Relaxed structures: Fm-3m Ag(100) on P-421m BaS3(100)

10 cells of Ag(100) on 3 of BaS3(100), with [001] along [001]; the film is strained by +2.0% and +0.9% in the plane and −2.1% along its normal. The learned potential PET-MAD placed the film on the substrate, for up to three pairs of terminations. DFT then relaxed up to 6 Å on each side of the interface, with the rest of the substrate held and the rest of the film rigid, and the same atoms of each slab alone.

The interface (Ag60Ba18S54), relaxed in r2SCAN+rVV10:
132
Lattice="4.1638 0 0 0 20.6065 0 0 0 44.8" pbc="T T F"
S 2.135 1.434 6.634
S 2.135 8.303 6.634
S 2.135 15.172 6.634
S 3.255 0.137 7.77
S 3.255 7.006 7.77
S 3.255 13.875 7.77
Ba 4.144 3.363 8.105
Ba 4.144 10.231 8.105
Ba 4.144 17.1 8.105
S 2.137 5.71 9.021
S 2.137 12.579 9.021
S 2.137 19.448 9.021
S 1.987 2.168 10.176
S 1.987 9.037 10.176
S 1.987 15.905 10.176
Ba 4.136 6.821 11.335
Ba 4.136 13.69 11.335
Ba 4.136 20.559 11.335
S 0.856 3.409 11.403
S 0.856 10.277 11.403
S 0.856 17.146 11.403
S 1.986 4.665 12.596
S 1.986 11.534 12.596
S 1.986 18.403 12.596
S 2.177 1.231 13.569
S 2.177 8.1 13.569
S 2.177 14.969 13.569
S 3.3 0 14.799
Ba 0 3.434 14.799
S 3.3 6.869 14.799
Ba 0 10.303 14.799
S 3.3 13.738 14.799
Ba 0 17.172 14.799
S 2.177 5.638 16.03
S 2.177 12.507 16.03
S 2.177 19.376 16.03
S 1.986 2.204 17.003
S 1.986 9.072 17.003
S 1.986 15.941 17.003
Ba 0 0 18.234
S 0.864 3.434 18.234
Ba 0 6.869 18.234
S 0.864 10.303 18.234
Ba 0 13.738 18.234
S 0.864 17.172 18.234
S 1.986 4.665 19.465
S 1.986 11.534 19.465
S 1.986 18.403 19.465
S 2.177 1.231 20.437
S 2.177 8.1 20.437
S 2.177 14.969 20.437
S 3.343 13.717 21.587
Ba 4.163 17.189 21.604
S 3.311 6.859 21.66
Ba 0.032 10.27 21.652
S 3.287 20.582 21.661
Ba 0 3.374 21.8
S 2.253 12.43 22.801
S 2.138 19.346 22.875
S 2.222 5.654 22.97
S 2.018 15.96 23.702
S 1.917 2.149 24.118
S 2.048 9.447 24.068
Ba 0.129 13.717 24.801
Ba 0.083 7.277 24.856
S 0.844 17.103 24.947
Ba 4.139 20.576 24.962
S 1.204 10.622 25.619
S 0.955 3.011 25.79
S 1.985 18.299 26.366
S 2.232 6.207 26.81
S 2.262 14.287 26.95
Ag 2.37 3.841 27.968
Ag 0.281 1.857 28.07
Ag 0.29 10.108 28.074
Ag 2.374 12.057 28.14
Ag 0.199 5.992 28.297
Ag 2.362 8.204 28.266
Ag 2.371 16.472 28.281
Ag 0.239 18.513 28.29
Ag 2.367 20.526 28.255
Ag 0.217 14.311 28.407
Ag 2.359 1.987 30.142
Ag 0.248 3.929 30.153
Ag 2.321 5.99 30.227
Ag 0.269 8.12 30.232
Ag 2.376 10.165 30.188
Ag 0.273 12.154 30.202
Ag 0.269 20.551 30.214
Ag 2.328 14.278 30.292
Ag 0.261 16.404 30.288
Ag 2.365 18.457 30.27
Ag 0.269 1.952 32.202
Ag 2.341 3.978 32.206
Ag 0.256 6.025 32.179
Ag 2.347 8.097 32.196
Ag 0.276 10.158 32.223
Ag 2.349 12.206 32.207
Ag 0.259 14.273 32.202
Ag 2.345 16.365 32.236
Ag 0.274 18.463 32.225
Ag 2.347 20.527 32.199
Ag 2.347 1.933 34.209
Ag 0.265 3.993 34.209
Ag 2.347 6.054 34.209
Ag 0.265 8.114 34.209
Ag 2.347 10.175 34.209
Ag 0.265 12.236 34.209
Ag 2.347 14.296 34.209
Ag 0.265 16.357 34.209
Ag 2.347 18.418 34.209
Ag 0.265 20.478 34.209
Ag 0.261 1.931 36.22
Ag 2.343 3.992 36.22
Ag 0.261 6.052 36.22
Ag 2.343 8.113 36.22
Ag 0.261 10.174 36.22
Ag 2.343 12.234 36.22
Ag 0.261 14.295 36.22
Ag 2.343 16.356 36.22
Ag 0.261 18.416 36.22
Ag 2.343 20.477 36.22
Ag 2.343 1.933 38.181
Ag 0.261 3.993 38.181
Ag 2.343 6.054 38.181
Ag 0.261 8.114 38.181
Ag 2.343 10.175 38.181
Ag 0.261 12.236 38.181
Ag 2.343 14.296 38.181
Ag 0.261 16.357 38.181
Ag 2.343 18.418 38.181
Ag 0.261 20.479 38.181

The strained slab of Fm-3m Ag(100) alone (Ag60), relaxed in r2SCAN+rVV10:
60
Lattice="4.1638 0 0 0 20.6065 0 0 0 23.04" pbc="T T F"
Ag 0.265 1.938 6.547
Ag 2.347 3.999 6.547
Ag 0.265 6.059 6.547
Ag 2.347 8.12 6.547
Ag 0.265 10.181 6.547
Ag 2.347 12.241 6.547
Ag 0.265 14.302 6.547
Ag 2.347 16.363 6.547
Ag 0.265 18.423 6.547
Ag 2.347 20.484 6.547
Ag 2.348 1.937 8.51
Ag 0.266 3.997 8.51
Ag 2.348 6.058 8.51
Ag 0.266 8.119 8.51
Ag 2.348 10.179 8.51
Ag 0.266 12.24 8.51
Ag 2.348 14.301 8.51
Ag 0.266 16.361 8.51
Ag 2.348 18.422 8.51
Ag 0.266 20.483 8.51
Ag 0.268 1.936 10.52
Ag 2.35 3.996 10.52
Ag 0.268 6.057 10.52
Ag 2.35 8.118 10.52
Ag 0.268 10.178 10.52
Ag 2.35 12.239 10.52
Ag 0.268 14.3 10.52
Ag 2.35 16.36 10.52
Ag 0.268 18.421 10.52
Ag 2.35 20.482 10.52
Ag 2.351 1.936 12.521
Ag 0.269 3.997 12.521
Ag 2.351 6.057 12.521
Ag 0.269 8.118 12.521
Ag 2.351 10.178 12.521
Ag 0.269 12.239 12.521
Ag 2.351 14.3 12.521
Ag 0.269 16.36 12.521
Ag 2.351 18.421 12.521
Ag 0.269 20.482 12.521
Ag 0.266 1.934 14.531
Ag 2.347 3.995 14.531
Ag 0.266 6.056 14.531
Ag 2.347 8.116 14.531
Ag 0.266 10.177 14.531
Ag 2.347 12.238 14.531
Ag 0.266 14.298 14.531
Ag 2.347 16.359 14.531
Ag 0.266 18.42 14.531
Ag 2.347 20.48 14.531
Ag 2.347 1.936 16.492
Ag 0.265 3.997 16.492
Ag 2.347 6.057 16.492
Ag 0.265 8.118 16.492
Ag 2.347 10.179 16.492
Ag 0.265 12.239 16.492
Ag 2.347 14.3 16.492
Ag 0.265 16.361 16.492
Ag 2.347 18.421 16.492
Ag 0.265 20.482 16.492
